Relaxed crystal structures

In4Sb2Se9 (P21/m), relaxed in HSE06+D3:
{"group": "P2_1/m", "cell": {"a": 11.439, "b": 3.994, "c": 16.855, "beta": 94.16}, "sites": [["Sb", "2e", 0.1096, 0.25, 0.0922], ["Sb", "2e", 0.1275, 0.25, 0.423], ["In", "2e", 0.1405, 0.25, 0.6805], ["In", "2e", 0.4961, 0.25, 0.406], ["In", "2e", 0.5104, 0.25, 0.7838], ["In", "2e", 0.7321, 0.25, 0.0845], ["Se", "2e", 0.0837, 0.25, 0.9391], ["Se", "2e", 0.3671, 0.25, 0.6553], ["Se", "2e", 0.3653, 0.25, 0.2576], ["Se", "2e", 0.4209, 0.25, 0.9182], ["Se", "2e", 0.6354, 0.25, 0.5417], ["Se", "2e", 0.731, 0.25, 0.9242], ["Se", "2e", 0.8619, 0.25, 0.218], ["Se", "2e", 0.8996, 0.25, 0.4368], ["Se", "2e", 0.8994, 0.25, 0.6844]]}

Bi2Ga4S9 (P21/m), relaxed in HSE06+D3:
{"group": "P2_1/m", "cell": {"a": 10.685, "b": 3.695, "c": 15.2, "beta": 93.18}, "sites": [["Bi", "2e", 0.1106, 0.25, 0.1089], ["Bi", "2e", 0.1444, 0.25, 0.4208], ["Ga", "2e", 0.1363, 0.25, 0.686], ["Ga", "2e", 0.5162, 0.25, 0.4054], ["Ga", "2e", 0.4831, 0.25, 0.7782], ["Ga", "2e", 0.7381, 0.25, 0.0793], ["S", "2e", 0.0928, 0.25, 0.9402], ["S", "2e", 0.3545, 0.25, 0.65], ["S", "2e", 0.4028, 0.25, 0.2591], ["S", "2e", 0.4036, 0.25, 0.9107], ["S", "2e", 0.6177, 0.25, 0.5476], ["S", "2e", 0.7198, 0.25, 0.9225], ["S", "2e", 0.8394, 0.25, 0.2207], ["S", "2e", 0.9002, 0.25, 0.4304], ["S", "2e", 0.9084, 0.25, 0.7002]]}

In4Sb2S9 (P21/m), relaxed in HSE06+D3:
{"group": "P2_1/m", "cell": {"a": 10.927, "b": 3.845, "c": 16.081, "beta": 94.58}, "sites": [["Sb", "2e", 0.1079, 0.25, 0.0954], ["Sb", "2e", 0.1291, 0.25, 0.4225], ["In", "2e", 0.1437, 0.25, 0.6814], ["In", "2e", 0.5002, 0.25, 0.4055], ["In", "2e", 0.5192, 0.25, 0.7889], ["In", "2e", 0.7319, 0.25, 0.083], ["S", "2e", 0.0849, 0.25, 0.9426], ["S", "2e", 0.3707, 0.25, 0.6593], ["S", "2e", 0.3656, 0.25, 0.2576], ["S", "2e", 0.4178, 0.25, 0.9182], ["S", "2e", 0.6317, 0.25, 0.5437], ["S", "2e", 0.7358, 0.25, 0.9231], ["S", "2e", 0.8547, 0.25, 0.2183], ["S", "2e", 0.902, 0.25, 0.4349], ["S", "2e", 0.903, 0.25, 0.6825]]}

Bi2In4Se9 (P21/m), relaxed in HSE06+D3:
{"group": "P2_1/m", "cell": {"a": 11.447, "b": 4.036, "c": 16.728, "beta": 93.77}, "sites": [["Bi", "2e", 0.104, 0.25, 0.1018], ["Bi", "2e", 0.1368, 0.25, 0.4233], ["In", "2e", 0.1359, 0.25, 0.6822], ["In", "2e", 0.5035, 0.25, 0.404], ["In", "2e", 0.5105, 0.25, 0.7864], ["In", "2e", 0.7322, 0.25, 0.079], ["Se", "2e", 0.0886, 0.25, 0.941], ["Se", "2e", 0.3646, 0.25, 0.6574], ["Se", "2e", 0.3695, 0.25, 0.2595], ["Se", "2e", 0.4197, 0.25, 0.9213], ["Se", "2e", 0.6324, 0.25, 0.543], ["Se", "2e", 0.7296, 0.25, 0.9177], ["Se", "2e", 0.8567, 0.25, 0.2165], ["Se", "2e", 0.8986, 0.25, 0.4358], ["Se", "2e", 0.8983, 0.25, 0.6904]]}

Bi2In4Te9 (P21/m), relaxed in HSE06+D3:
{"group": "P2_1/m", "cell": {"a": 12.304, "b": 4.304, "c": 17.953, "beta": 93.62}, "sites": [["Bi", "2e", 0.1028, 0.25, 0.097], ["Bi", "2e", 0.1327, 0.25, 0.4236], ["In", "2e", 0.1337, 0.25, 0.6808], ["In", "2e", 0.4965, 0.25, 0.4043], ["In", "2e", 0.5013, 0.25, 0.7803], ["In", "2e", 0.7282, 0.25, 0.0796], ["Te", "2e", 0.086, 0.25, 0.9367], ["Te", "2e", 0.3611, 0.25, 0.6519], ["Te", "2e", 0.3681, 0.25, 0.2573], ["Te", "2e", 0.4248, 0.25, 0.9204], ["Te", "2e", 0.6367, 0.25, 0.5411], ["Te", "2e", 0.7279, 0.25, 0.9191], ["Te", "2e", 0.8597, 0.25, 0.2158], ["Te", "2e", 0.8964, 0.25, 0.4388], ["Te", "2e", 0.8959, 0.25, 0.6915]]}
